Relaxed point defects in RuBiS (P21/c)

Each is one defect in a periodic cell, named by the atoms that it adds and removes. Nearby atoms may have rearranged, and its site needn't be the most stable one. Unless it was free, the lattice is the bulk crystal's, which may come from another functional.

One Bi vacancy (Bi15Ru16S16, charge +1), loosely relaxed in r2SCAN:
47
Lattice="3.9741 -6.267 5.925 3.9741 6.267 5.925 -8.802 -6.267 5.8585" pbc="T T T"
Ru 0.748 0.163 1.161
Bi 0.713 -0.851 3.72
S -2.54 -2.281 3.95
Ru -0.433 -3.284 4.1
Ru 3.204 -0.122 4.783
S -1.075 0.849 4.884
Bi -4.371 -3.959 5.139
Bi 2.043 2.305 5.121
Bi 2.076 -3.964 5.159
Bi -0.483 -2.302 6.669
S -3.763 -7.125 6.921
S 2.628 -7.138 6.925
S 2.605 -0.851 6.929
Ru -1.658 0.159 7.049
Ru 4.672 0.226 7.044
Ru -1.638 -6.146 7.06
Ru -4.293 -2.99 7.649
Ru 2.024 -3.007 7.725
Ru 1.991 3.243 7.714
S -2.273 -4 7.808
S 4.129 -3.974 7.85
S 4.106 2.253 7.876
Bi -5.544 -5.403 8.051
Bi 0.849 -5.443 8.093
Bi 0.831 0.831 8.116
Bi 4.699 -0.864 9.567
Bi -1.689 -0.837 9.623
Bi -1.696 -7.139 9.653
S -4.953 -2.298 9.811
S -4.928 -8.552 9.877
S 1.446 -2.287 9.893
Ru -2.824 -9.583 9.963
Ru -2.84 -3.255 9.978
Ru 3.552 -3.283 10.009
Ru 0.799 -6.41 10.653
Ru 7.159 -0.155 10.688
Ru 0.771 -0.127 10.677
S -3.492 -5.385 10.757
S -3.505 0.822 10.752
S 2.911 0.814 10.808
Bi -0.347 -3.967 11.048
Bi -2.904 -2.305 12.553
Bi 3.485 -2.297 12.587
S 0.23 -7.137 12.805
Ru -0.458 -3.006 13.623
S 1.663 -3.992 13.782
Bi -1.599 -5.463 13.973

One Bi vacancy (Bi15Ru16S16, charge +3), loosely relaxed in r2SCAN:
47
Lattice="3.9741 -6.267 5.925 3.9741 6.267 5.925 -8.802 -6.267 5.8585" pbc="T T T"
Ru 0.751 0.233 1.156
Bi 0.727 -0.849 3.723
S -2.538 -2.28 3.937
Ru -0.435 -3.286 4.091
S -1.06 0.855 4.913
Bi -4.354 -3.961 5.135
Bi 2.073 -3.967 5.137
Bi 2.057 2.304 5.123
Bi -0.498 -2.303 6.657
S -3.771 -7.132 6.91
S 2.631 -7.149 6.897
S 2.593 -0.845 6.916
Ru 4.654 0.237 7.044
Ru -1.655 -6.138 7.064
Ru -1.662 0.162 7.058
Ru -4.283 -2.981 7.651
Ru 2.019 -3.008 7.701
Ru 2.001 3.253 7.708
S -2.283 -4.012 7.826
S 3.942 -4.149 7.945
S 4.106 2.264 7.868
Bi 0.826 -5.462 8.088
Bi -5.502 -5.397 8.073
Bi 0.832 0.841 8.118
Bi -1.673 -0.846 9.617
Bi 4.695 -0.829 9.592
Bi -1.694 -7.133 9.668
S -4.932 -2.289 9.834
S -4.917 -8.551 9.876
S 1.463 -2.271 9.889
Ru -2.828 -9.588 9.961
Ru -2.836 -3.256 9.987
Ru 3.584 -3.281 9.987
Ru -5.581 -6.405 10.642
Ru 0.826 -6.406 10.644
Ru 0.78 -0.134 10.679
S -3.503 0.815 10.704
S -3.48 -5.384 10.773
S 2.902 0.83 10.814
Bi -0.334 -3.964 11.038
Bi -2.892 -2.291 12.554
Bi 3.481 -2.291 12.601
S 0.227 -7.123 12.788
Ru -0.453 -3.004 13.624
S 1.659 -3.993 13.783
Bi -1.613 -5.457 13.956
Ru -1.629 -6.426 16.54

One Bi vacancy (Bi15Ru16S16, charge -1), loosely relaxed in r2SCAN:
47
Lattice="3.9741 -6.267 5.925 3.9741 6.267 5.925 -8.802 -6.267 5.8585" pbc="T T T"
Ru 0.747 0.14 1.148
Bi 0.716 -0.854 3.707
S -2.537 -2.302 3.96
Ru -0.415 -3.282 4.091
Ru 3.168 -0.094 4.769
S -1.074 0.844 4.871
Bi -4.374 -3.958 5.135
Bi 2.036 2.323 5.127
Bi 2.078 -3.959 5.159
Bi -0.481 -2.299 6.666
S -3.762 -7.131 6.93
S 2.624 -7.133 6.931
S 2.618 -0.857 6.931
Ru -1.645 0.137 7.048
Ru 4.693 0.2 7.038
Ru -1.635 -6.148 7.061
Ru -4.31 -2.999 7.649
Ru 1.996 -3.011 7.724
Ru 2 3.249 7.71
S -2.287 -4.003 7.798
S 4.175 -3.917 7.826
S 4.115 2.239 7.865
Bi -5.565 -5.394 8.038
Bi 0.842 -5.439 8.096
Bi 0.835 0.831 8.112
Bi 4.704 -0.876 9.571
Bi -1.698 -0.832 9.627
Bi -1.7 -7.144 9.676
S -4.97 -2.283 9.81
Ru -2.81 -9.573 9.948
S -4.896 -8.558 9.94
S 1.427 -2.295 9.897
Ru -2.845 -3.26 9.982
Ru 3.536 -3.279 10.009
Ru 0.788 -6.405 10.656
S -3.516 -5.385 10.748
Ru 0.758 -0.126 10.68
Ru 7.156 -0.131 10.688
S 2.903 0.812 10.807
S -3.496 0.859 10.769
Bi -0.359 -3.972 11.054
Bi -2.899 -2.307 12.562
Bi 3.479 -2.305 12.58
S 0.233 -7.149 12.801
Ru -0.439 -3.012 13.622
S 1.7 -4.005 13.787
Bi -1.587 -5.471 13.971

One Bi vacancy (Bi15Ru16S16, charge +2, atomic moments summing to 0.9 μB), relaxed in r2SCAN:
47
Lattice="3.9741 -6.267 5.925 3.9741 6.267 5.925 -8.802 -6.267 5.8585" pbc="T T T"
Ru 0.748 0.213 1.161
Bi 0.724 -0.85 3.721
S -2.539 -2.28 3.947
Ru -0.431 -3.28 4.09
S -1.066 0.852 4.908
Bi -4.363 -3.956 5.138
Bi 2.074 -3.961 5.14
Bi 2.055 2.304 5.124
Bi -0.496 -2.31 6.662
S -3.765 -7.125 6.911
S 2.631 -7.148 6.908
S 2.593 -0.846 6.918
Ru 4.659 0.228 7.045
Ru -1.645 -6.138 7.059
Ru -1.658 0.158 7.056
Ru -4.29 -2.988 7.655
Ru 2.026 -3.007 7.706
Ru 1.998 3.251 7.708
S -2.275 -4 7.822
S 3.985 -4.115 7.927
S 4.109 2.258 7.869
Bi 0.833 -5.456 8.092
Bi -5.519 -5.398 8.064
Bi 0.828 0.842 8.117
Bi -1.679 -0.853 9.622
Bi 4.703 -0.838 9.585
Bi -1.694 -7.136 9.659
S -4.955 -2.292 9.818
S -4.917 -8.553 9.877
S 1.459 -2.274 9.889
Ru -2.821 -9.585 9.954
Ru -2.843 -3.258 9.992
Ru 3.58 -3.282 9.995
Ru -5.593 -6.4 10.641
Ru 0.813 -6.403 10.652
Ru 7.167 -0.151 10.688
Ru 0.779 -0.126 10.677
S -3.501 0.818 10.718
S -3.487 -5.391 10.767
S 2.909 0.828 10.811
Bi -0.342 -3.959 11.037
Bi -2.9 -2.297 12.552
Bi 3.484 -2.289 12.596
S 0.232 -7.134 12.802
Ru -0.452 -2.999 13.617
S 1.665 -3.993 13.777
Bi -1.602 -5.465 13.962

One Ru vacancy (Bi16Ru15S16, charge -2), relaxed in r2SCAN:
47
Lattice="3.9741 -6.267 5.925 3.9741 6.267 5.925 -8.802 -6.267 5.8585" pbc="T T T"
Bi 0.652 -0.817 3.557
S -2.526 -2.289 3.977
Ru -0.407 -3.256 4.084
Ru 3.176 -0.134 4.739
S -1.067 0.853 4.893
Bi -4.342 -3.967 5.14
Bi 2.055 2.291 5.143
Bi 2.074 -3.959 5.157
Bi -0.472 -2.28 6.648
S 2.589 -7.167 6.878
S -3.707 -7.11 6.932
S 2.621 -0.852 6.914
Ru -1.597 -6.134 7.037
Ru -1.624 0.134 7.045
Ru -4.382 -3.031 7.725
Ru 1.989 -2.995 7.739
Ru 2.004 3.25 7.719
S -2.259 -3.982 7.815
S 4.131 2.267 7.839
S 4.098 -3.95 7.919
Bi -5.586 -5.475 7.961
Bi 0.891 -5.453 8.104
Bi 0.846 0.827 8.102
Bi -1.689 -7.096 9.614
Bi -1.713 -0.807 9.638
Bi 4.686 -0.823 9.638
S -4.956 -8.552 9.841
S -4.946 -2.303 9.88
S 1.429 -2.272 9.912
Ru -2.831 -9.523 9.981
Ru -2.823 -3.261 10.002
Ru 3.547 -3.226 10.039
Ru 0.794 -6.401 10.677
S -3.518 -5.416 10.731
Ru 0.785 -0.128 10.685
Ru 7.157 -0.14 10.702
S -3.517 0.854 10.724
S 2.905 0.857 10.8
Bi -0.375 -3.972 11.057
Bi -2.917 -8.598 12.591
Bi 3.491 -2.305 12.616
Bi -2.89 -2.223 12.599
S 0.247 -7.125 12.85
Ru -4.06 -6.14 12.915
Ru -0.417 -3.027 13.62
S 1.701 -3.983 13.74
Bi -1.562 -5.444 13.979

One Ru vacancy (Bi16Ru15S16, charge -1, atomic moments summing to 0.9 μB), relaxed in r2SCAN:
47
Lattice="3.9741 -6.267 5.925 3.9741 6.267 5.925 -8.802 -6.267 5.8585" pbc="T T T"
Bi 0.663 -0.85 3.602
S -2.534 -2.289 3.972
Ru -0.415 -3.261 4.087
Ru 3.172 -0.139 4.736
S -1.076 0.853 4.88
Bi -4.339 -3.968 5.137
Bi 2.052 2.287 5.147
Bi 2.074 -3.965 5.163
Bi -0.471 -2.288 6.656
S 2.586 -7.166 6.867
S -3.695 -7.111 6.927
S 2.621 -0.855 6.911
Ru -1.598 -6.127 7.043
Ru -1.62 0.134 7.038
Ru -4.396 -3.03 7.724
Ru 2.002 -3.003 7.737
Ru 1.999 3.259 7.716
S -2.269 -3.98 7.833
S 4.118 2.271 7.845
S 4.12 -3.952 7.936
Bi -5.544 -5.484 7.976
Bi 0.889 -5.453 8.102
Bi 0.849 0.829 8.101
Bi -1.689 -7.096 9.616
Bi -1.71 -0.809 9.631
Bi 4.674 -0.821 9.628
S -4.949 -8.555 9.852
S -4.956 -2.298 9.873
S 1.433 -2.273 9.909
Ru -2.832 -9.533 9.978
Ru -2.83 -3.244 10.012
Ru 3.549 -3.232 10.042
Ru 0.793 -6.401 10.675
S -3.516 -5.415 10.728
Ru 0.791 -0.129 10.683
Ru 7.152 -0.145 10.692
S 2.905 0.857 10.806
Bi -0.373 -3.966 11.054
Bi -2.918 -8.587 12.579
Bi 3.491 -2.296 12.614
Bi -2.886 -2.222 12.628
S 0.245 -7.119 12.845
Ru -4.061 -6.128 12.908
Ru -0.417 -3.01 13.62
S 1.699 -3.985 13.735
Bi -1.564 -5.436 13.972
S 0.442 -5.421 16.607

One S vacancy (Bi16Ru16S15, charge -2), loosely relaxed in r2SCAN:
47
Lattice="3.9741 -6.267 5.925 3.9741 6.267 5.925 -8.802 -6.267 5.8585" pbc="T T T"
S -2.576 -2.312 3.922
Bi 0.351 -0.458 3.929
Ru -0.452 -3.265 4.102
Bi -4.334 -3.989 5.117
Bi 2.041 -3.943 5.105
Bi 2.033 2.28 5.128
Bi -0.483 -2.291 6.668
S -3.742 -7.13 6.888
S 2.661 -7.134 6.917
S 2.661 -0.846 6.916
Ru -8.021 -6.127 7.01
Ru -1.626 -6.147 7.024
Ru -1.62 0.085 7.217
Ru -4.408 -3.04 7.687
Ru 2 -3.007 7.679
Ru 1.989 3.246 7.703
S -2.282 -4.013 7.838
S 4.116 -3.954 7.796
S 4.112 2.302 7.866
Bi 0.842 0.83 8.043
Bi -5.57 -5.462 8.078
Bi 0.91 -5.452 8.122
Bi -1.704 -7.109 9.575
Bi 4.701 -0.819 9.642
Bi -1.673 -0.872 9.654
S -4.968 -8.536 9.831
Ru 3.61 -3.201 9.935
S -4.937 -2.296 9.852
S 1.471 -2.288 9.854
Ru -2.841 -9.533 9.983
Ru -2.826 -3.278 10.009
Ru 0.699 -6.497 10.561
Ru -5.572 -6.394 10.629
Ru 0.799 -0.131 10.644
S -3.48 -5.407 10.76
S -3.488 0.86 10.773
S 2.898 0.866 10.792
Bi -0.302 -4.017 11.04
Bi -2.877 -8.551 12.537
Bi -2.901 -2.284 12.603
Bi 3.485 -2.337 12.558
S 0.266 -7.123 12.792
Ru -4.026 -6.138 12.932
Ru -0.414 -3.018 13.593
S 1.705 -4.025 13.749
Bi -1.531 -5.459 13.956
Ru -1.618 -6.4 16.538

One S vacancy (Bi16Ru16S15, charge -1, atomic moments summing to 0.9 μB), loosely relaxed in r2SCAN:
47
Lattice="3.9741 -6.267 5.925 3.9741 6.267 5.925 -8.802 -6.267 5.8585" pbc="T T T"
Ru 0.771 0.141 1.157
S -2.566 -2.32 3.928
Bi 0.338 -0.461 3.926
Ru -0.449 -3.28 4.088
Bi -4.338 -3.985 5.118
Bi 2.044 -3.942 5.11
Bi 2.03 2.278 5.122
Bi -0.481 -2.299 6.647
S -3.746 -7.123 6.899
S 2.659 -7.147 6.918
S 2.661 -0.86 6.918
Ru -1.628 -6.144 7.035
Ru -1.617 0.119 7.128
Ru -4.406 -3.03 7.685
Ru 1.997 -3.003 7.687
Ru 1.989 3.241 7.7
S -2.28 -4.004 7.833
S 4.112 -3.956 7.805
S 4.115 2.296 7.856
Bi -5.575 -5.456 8.081
Bi 0.897 -5.457 8.114
Bi 0.849 0.814 8.068
Bi -1.689 -7.109 9.594
Bi -1.681 -0.864 9.625
Bi 4.698 -0.823 9.646
S -4.968 -8.537 9.829
Ru 3.603 -3.203 9.942
S -4.937 -2.295 9.855
S 1.472 -2.281 9.868
Ru -2.839 -9.54 9.976
Ru -2.829 -3.277 10.004
Ru 0.775 -6.482 10.595
Ru -5.571 -6.396 10.63
Ru 0.797 -0.128 10.651
S -3.477 -5.407 10.762
S -3.492 0.858 10.774
S 2.899 0.864 10.799
Bi -0.297 -4.007 11.039
Bi -2.884 -8.561 12.535
Bi -2.904 -2.279 12.599
Bi 3.485 -2.331 12.558
S 0.258 -7.14 12.801
Ru -4.03 -6.142 12.932
Ru -0.419 -3.011 13.594
S 1.691 -4.02 13.738
Bi -1.535 -5.452 13.966
Ru -1.62 -6.403 16.546

One interstitial Bi atom (Bi17Ru16S16, charge +1), loosely relaxed in r2SCAN:
49
Lattice="3.9741 -6.267 5.925 3.9741 6.267 5.925 -8.802 -6.267 5.8585" pbc="T T T"
Ru 0.75 0.207 1.217
Bi 0.788 -0.997 3.717
S -2.654 -2.321 4.04
Ru -0.544 -3.303 4.157
Ru 3.177 -0.189 4.813
Bi -1.058 0.816 4.921
Bi 1.87 -4.014 5.077
Bi -4.379 -4.024 5.189
Bi 2.094 2.305 5.313
Bi -0.611 -2.333 6.739
S -3.745 -7.224 6.933
S 2.599 -7.119 7.03
S 3.762 -3.907 6.951
S 2.554 -0.843 6.979
Ru -1.681 -6.162 7.1
Ru 4.713 0.127 7.13
Ru -1.74 0.043 7.276
Ru 1.858 -3.019 7.743
Ru -4.413 -3.016 7.753
Ru 1.927 3.265 7.823
S -2.327 -4.03 7.911
S 4.032 2.258 7.912
Bi -5.405 -5.524 8.108
Bi 0.78 -5.45 8.192
Bi 0.766 0.813 8.17
S 5 -4.036 8.58
Bi -1.796 -7.135 9.631
Bi -1.707 -0.918 9.738
Bi 4.657 -0.764 9.704
S -4.975 -8.593 9.913
S -4.994 -2.29 9.918
S 1.396 -2.306 9.943
Ru -2.874 -9.564 10.037
Ru -2.891 -3.301 10.082
Ru 3.591 -3.126 10.096
Ru 0.555 -6.506 10.746
Ru 0.736 -0.177 10.74
S -3.531 -5.435 10.822
Ru 7.153 -0.147 10.776
S -3.476 0.788 10.787
S 2.808 0.85 10.873
Bi -0.423 -4.03 11.125
Bi -2.791 -8.437 12.52
Bi -2.939 -2.327 12.639
Bi 3.46 -2.299 12.676
S 0.15 -7.154 12.929
Ru -0.459 -3.049 13.672
S 1.646 -4.044 13.833
Bi -1.594 -5.459 14.056

One interstitial Bi atom (Bi17Ru16S16, charge +3), loosely relaxed in r2SCAN:
49
Lattice="3.9741 -6.267 5.925 3.9741 6.267 5.925 -8.802 -6.267 5.8585" pbc="T T T"
Bi 0.85 -0.922 3.763
S -2.51 -2.252 3.946
Ru -0.398 -3.25 4.073
S -1.004 0.822 5.043
Bi -4.27 -3.97 5.079
Bi 2.076 -3.956 5.128
Bi 2.111 2.324 5.112
Bi -0.485 -2.275 6.65
S 2.613 -7.191 6.816
S -3.755 -7.099 6.844
Ru -1.66 -6.1 6.948
S 2.647 -0.779 6.9
Ru -8.033 -6.137 6.998
S -3.629 -0.765 6.977
Ru -1.581 0.174 7.098
Bi 4.627 -3.314 7.385
Ru 1.983 -2.991 7.697
Ru -4.29 -2.943 7.654
Ru 2 3.286 7.689
S -2.246 -3.959 7.785
S 4.117 2.332 7.83
Bi -5.493 -5.385 8.024
Bi 0.683 -5.428 8.077
Bi 0.883 0.876 8.104
S 3.255 -5.014 8.498
Bi -1.684 -7.058 9.439
Bi -1.65 -0.821 9.634
Bi 4.723 -0.77 9.616
S -4.91 -2.263 9.806
Ru -2.765 -9.483 9.934
S -4.893 -8.526 9.853
S 1.457 -2.264 9.868
Ru 3.603 -3.275 10.01
Ru -2.795 -3.241 9.962
Ru -5.547 -6.366 10.614
Ru 0.819 -0.135 10.622
Ru 0.815 -6.362 10.676
S -3.468 -5.336 10.702
S -3.449 0.877 10.749
S 2.916 0.885 10.751
Bi -0.31 -3.935 11.039
Bi -2.26 -7.931 12.217
Bi -2.873 -2.285 12.53
Bi 3.51 -2.275 12.55
Ru -4.005 -6.025 12.908
Ru -0.384 -2.941 13.589
S 1.73 -3.946 13.735
Bi -1.503 -5.302 14.047
Ru -1.592 -6.394 16.529

One interstitial Bi atom (Bi17Ru16S16, charge +5), relaxed in r2SCAN:
49
Lattice="3.9741 -6.267 5.925 3.9741 6.267 5.925 -8.802 -6.267 5.8585" pbc="T T T"
Bi 0.692 -1.063 3.462
S -2.607 -2.318 3.989
Ru -0.468 -3.336 4.109
Ru 3.072 -0.071 4.824
Bi -4.427 -3.989 5.124
Bi 2.054 -3.945 5.13
Bi 2.372 2.621 5.085
Bi 0.271 0.824 5.792
Bi -0.604 -2.362 6.697
S 2.604 -7.065 6.888
Ru -8.051 -6.119 6.933
S -3.832 -7.153 6.972
S 2.663 -0.901 6.99
Ru -1.725 -6.188 7.091
Ru 4.707 0.133 7.077
Ru -1.803 0.052 7.171
Ru -4.444 -2.994 7.664
Ru 1.967 -2.963 7.697
Ru 1.998 3.355 7.722
S -2.363 -4.044 7.837
S 4.104 -3.955 7.78
S 4.116 2.287 7.846
Bi 0.724 -5.358 7.896
Bi -5.614 -5.407 8.054
Bi 1.287 0.938 8.517
Bi -1.804 -7.137 9.624
S -4.789 -2.063 9.696
Bi -1.685 -0.853 9.651
Bi 4.69 -0.866 9.669
S -5.016 -8.53 9.847
S 2.529 -5.532 9.868
S 1.398 -2.31 9.917
Ru -2.914 -9.536 9.993
Ru -2.875 -3.278 9.98
Ru 3.493 -3.329 9.974
Ru 0.663 -6.426 10.662
S -3.501 0.874 10.749
S -3.558 -5.429 10.775
Ru 0.75 -0.19 10.77
S 2.919 0.81 10.915
Bi -0.405 -3.991 11.048
Bi -2.941 -8.55 12.546
Bi -2.9 -2.297 12.507
Bi 3.409 -2.339 12.606
S 0.108 -7.141 12.79
Ru -0.477 -2.998 13.618
S 1.608 -4.044 13.777
Bi -1.626 -5.411 13.962
Ru -1.625 -6.397 16.509

One interstitial Ru atom (Bi16Ru17S16, charge +2), loosely relaxed in r2SCAN:
49
Lattice="3.9741 -6.267 5.925 3.9741 6.267 5.925 -8.802 -6.267 5.8585" pbc="T T T"
Ru 0.752 0.115 1.138
Bi 0.727 -0.816 3.721
Ru -0.319 -3.253 4.014
S -2.374 -2.219 4.036
Ru 3.202 -0.14 4.779
S -1.087 0.883 4.881
Bi -4.679 -4.155 5.095
Bi 2.053 -4.01 5.156
Bi 2.059 2.283 5.171
Ru -2.267 -3.845 5.834
Bi -0.362 -2.158 6.631
S -3.775 -7.18 6.897
S 2.606 -7.141 6.936
S 2.648 -0.854 6.947
Ru -1.646 0.178 7.047
Ru -1.649 -6.161 7.065
Ru -4.442 -3.059 7.668
Ru 2.016 -3.01 7.722
Ru 1.967 3.247 7.742
S 4.11 2.266 7.824
S 4.099 -4.026 7.858
S -2.464 -4.211 7.988
Bi -5.59 -5.486 8.078
Bi 0.848 -5.431 8.104
Bi 0.847 0.842 8.111
Bi -1.68 -7.157 9.643
Bi -1.731 -0.864 9.573
Bi 4.734 -0.907 9.607
S -5.008 -8.558 9.848
S -4.968 -2.321 9.85
S 1.428 -2.303 9.879
Ru -2.923 -9.541 9.963
Ru -2.82 -3.292 9.977
Ru 3.554 -3.277 10.024
Ru 0.791 -6.396 10.67
Ru 0.78 -0.163 10.667
Ru 7.145 -0.183 10.69
S -3.567 0.807 10.746
S -3.478 -5.448 10.795
S 2.933 0.751 10.768
Bi -0.363 -3.978 11.047
Bi -2.934 -2.316 12.547
Bi -2.961 -8.587 12.555
Bi 3.483 -2.337 12.606
S 0.215 -7.131 12.836
Ru -4.054 -6.139 12.93
Ru -0.454 -3.009 13.599
S 1.641 -3.985 13.725
Bi -1.583 -5.444 13.985

One interstitial Ru atom (Bi16Ru17S16, charge +4), loosely relaxed in r2SCAN:
49
Lattice="3.9741 -6.267 5.925 3.9741 6.267 5.925 -8.802 -6.267 5.8585" pbc="T T T"
Ru 0.747 0.123 1.149
Bi 0.739 -0.819 3.715
S -2.391 -2.089 3.787
Ru -0.429 -3.245 4.128
S -1.073 0.895 4.884
Bi -4.502 -4.149 5.136
Bi 2.082 -3.976 5.16
Bi 2.047 2.268 5.161
Ru -2.624 -2.449 5.944
Bi -0.176 -2.155 6.697
S -3.772 -7.176 6.903
S 2.611 -7.128 6.905
Ru -1.678 -6.157 7.048
S 2.691 -0.849 6.96
Ru -1.63 0.138 7.034
Ru 4.751 0.139 7.082
Ru 1.953 3.269 7.728
S -2.438 -4.079 7.766
Ru -4.503 -3.042 7.771
Ru 2.056 -3.022 7.75
S 4.139 -4.009 7.869
S 4.089 2.28 7.87
Bi -5.574 -5.484 8.07
Bi 0.816 -5.41 8.056
Bi 0.863 0.834 8.138
Bi -1.722 -7.126 9.602
Bi -1.715 -0.862 9.607
Bi 4.678 -0.859 9.65
S -4.973 -8.549 9.846
Ru -2.858 -3.277 9.949
S -4.997 -2.31 9.901
S 1.466 -2.304 9.905
Ru -2.898 -9.574 9.981
Ru 3.555 -3.286 10.033
Ru -5.578 -6.404 10.649
Ru 0.789 -6.413 10.643
Ru 0.78 -0.21 10.673
Ru 7.147 -0.16 10.702
S -3.47 -5.416 10.795
S -3.542 0.83 10.756
S 2.881 0.831 10.804
Bi -0.375 -3.954 11.013
Bi -2.935 -2.313 12.544
Bi -2.925 -8.571 12.552
Bi 3.458 -2.312 12.586
S 0.204 -7.024 12.836
Ru -0.439 -3.029 13.61
S 1.682 -4 13.748
Bi -1.663 -5.377 14.032

One interstitial Ru atom (Bi16Ru17S16, charge +3, atomic moments summing to 0.9 μB), relaxed in r2SCAN:
49
Lattice="3.9741 -6.267 5.925 3.9741 6.267 5.925 -8.802 -6.267 5.8585" pbc="T T T"
Ru 0.754 0.111 1.149
Bi 0.738 -0.815 3.713
S -2.39 -2.086 3.79
Ru -0.423 -3.241 4.124
S -1.078 0.891 4.879
Bi -4.493 -4.145 5.143
Bi 2.081 -3.977 5.16
Bi 2.054 2.269 5.163
Ru -2.605 -2.448 5.95
Bi -0.17 -2.151 6.694
S -3.765 -7.176 6.907
S 2.608 -7.122 6.914
Ru -1.67 -6.163 7.046
S 2.693 -0.841 6.958
Ru -1.64 0.137 7.032
Ru 2.054 -3.022 7.748
Ru 1.947 3.262 7.731
S -2.454 -4.076 7.758
Ru -4.514 -3.043 7.77
S 4.136 -4.01 7.863
S 4.091 2.284 7.865
Bi -5.574 -5.482 8.064
Bi 0.811 -5.407 8.059
Bi 0.862 0.828 8.138
Bi -1.725 -7.133 9.602
Bi -1.719 -0.87 9.599
Bi 4.679 -0.849 9.646
S -4.972 -8.551 9.849
S -4.993 -2.305 9.896
S 1.464 -2.306 9.906
Ru -2.891 -9.568 9.986
Ru -2.854 -3.278 9.961
Ru 3.557 -3.286 10.032
Ru -5.588 -6.412 10.642
Ru 0.776 -6.408 10.643
Ru 0.775 -0.208 10.67
Ru 7.149 -0.159 10.706
S -3.475 -5.424 10.78
S -3.53 0.822 10.76
S 2.884 0.83 10.805
Bi -0.379 -3.953 11.02
Bi -2.932 -2.316 12.543
Bi -2.926 -8.565 12.553
Bi 3.461 -2.313 12.583
S 0.183 -7.026 12.849
Ru -4.045 -6.122 12.938
Ru -0.443 -3.024 13.609
S 1.682 -3.997 13.753
Bi -1.651 -5.38 14.036

One interstitial S atom (Bi16Ru16S17, charge +2), loosely relaxed in r2SCAN:
49
Lattice="3.9741 -6.267 5.925 3.9741 6.267 5.925 -8.802 -6.267 5.8585" pbc="T T T"
Ru 0.756 0.191 1.279
Bi 0.716 -0.828 3.791
S -2.496 -2.201 3.969
Ru -0.421 -3.246 4.129
Ru 3.181 -0.151 4.855
S -1.076 0.878 4.912
Bi -4.175 -3.889 5.139
Bi 2.045 -3.955 5.209
Bi 2.03 2.313 5.206
S -6.598 -5.232 5.624
Bi -0.498 -2.301 6.686
S -3.77 -7.095 6.94
S 2.618 -7.093 6.979
S 2.588 -0.846 6.993
Ru -1.649 -6.116 7.097
Ru 4.685 0.144 7.111
Ru -1.627 0.152 7.055
Ru -4.416 -2.966 7.72
Ru 1.961 -2.983 7.771
Ru 1.978 3.29 7.76
S -2.297 -3.97 7.857
S 4.066 -3.952 7.924
S 4.077 2.305 7.889
Bi 0.839 -5.411 8.141
Bi 0.84 0.873 8.137
Bi -5.49 -5.402 8.237
Bi -1.552 -0.96 9.542
Bi -1.7 -7.089 9.665
Bi 4.641 -0.814 9.683
S -4.971 -8.543 9.907
S -4.995 -2.29 9.89
S 1.437 -2.277 9.94
Ru -2.855 -9.6 10.029
Ru -2.843 -3.246 10.026
Ru 3.541 -3.241 10.071
Ru 0.785 -6.374 10.701
Ru 0.813 -0.129 10.697
Ru 7.1 -0.111 10.713
S -3.51 -5.407 10.813
S 2.903 0.879 10.856
Bi -0.355 -3.95 11.082
Bi -2.928 -8.523 12.624
Bi -2.939 -2.267 12.594
Bi 3.498 -2.25 12.624
S 0.221 -7.087 12.862
Ru -0.431 -2.965 13.649
S 1.715 -3.922 13.715
Bi -1.706 -5.376 13.896
S 0.223 -5.521 15.799

One interstitial S atom (Bi16Ru16S17, charge +4), loosely relaxed in r2SCAN:
49
Lattice="3.9741 -6.267 5.925 3.9741 6.267 5.925 -8.802 -6.267 5.8585" pbc="T T T"
Ru 0.73 0.164 1.157
Bi 0.687 -0.84 3.728
S -2.474 -2.21 3.941
Ru -0.428 -3.274 4.103
Ru 3.167 -0.118 4.796
S -1.069 0.873 4.878
Bi -4.33 -3.73 5.006
Bi 2.067 -3.958 5.13
Bi 2.053 2.348 5.216
Bi -0.445 -2.236 6.63
S -3.889 -5.809 6.846
S 2.632 -7.117 6.92
S 2.628 -0.838 6.943
Ru -1.613 0.147 7.043
Ru -1.671 -6.079 7.064
Ru 4.725 0.157 7.078
Ru 1.975 -2.984 7.696
Ru -4.385 -2.925 7.674
Ru 2.014 3.301 7.746
S 4.058 -3.943 7.831
S -2.186 -3.823 7.895
S 4.12 2.296 7.862
Bi 0.886 -5.42 8.1
Bi 0.853 0.866 8.089
Bi -5.902 -5.133 8.287
Bi -1.738 -7.054 9.626
Bi -1.735 -0.806 9.614
Bi 4.669 -0.819 9.646
S -4.972 -8.532 9.844
S 1.403 -2.313 9.797
S -4.952 -2.243 9.872
Ru -2.867 -9.524 9.976
Ru -2.847 -3.236 10.005
Ru 3.526 -3.239 10.022
Ru 0.789 -6.396 10.66
Ru 0.746 -0.156 10.67
Ru 7.166 -0.126 10.705
S -3.527 -5.392 10.777
S -3.506 0.868 10.786
S 2.915 0.896 10.793
Bi -0.421 -4.039 11.005
Bi -2.948 -8.52 12.53
Bi -2.898 -2.267 12.603
Bi 3.538 -2.329 12.6
S 0.616 -1.514 12.591
S 0.248 -7.098 12.825
Ru -0.425 -3.106 13.625
S 1.715 -4.051 13.789
Bi -1.607 -5.489 13.987
